Relaxed crystal structures

InAlBi2 (P-4m2), relaxed in r2SCAN+rVV10:
{"group": "P-4m2", "cell": {"a": 4.61, "c": 6.536}, "sites": [["In", "1a", 0, 0, 0], ["Al", "1c", 0.5, 0.5, 0.5], ["Bi", "2g", 0, 0.5, 0.2664]]}
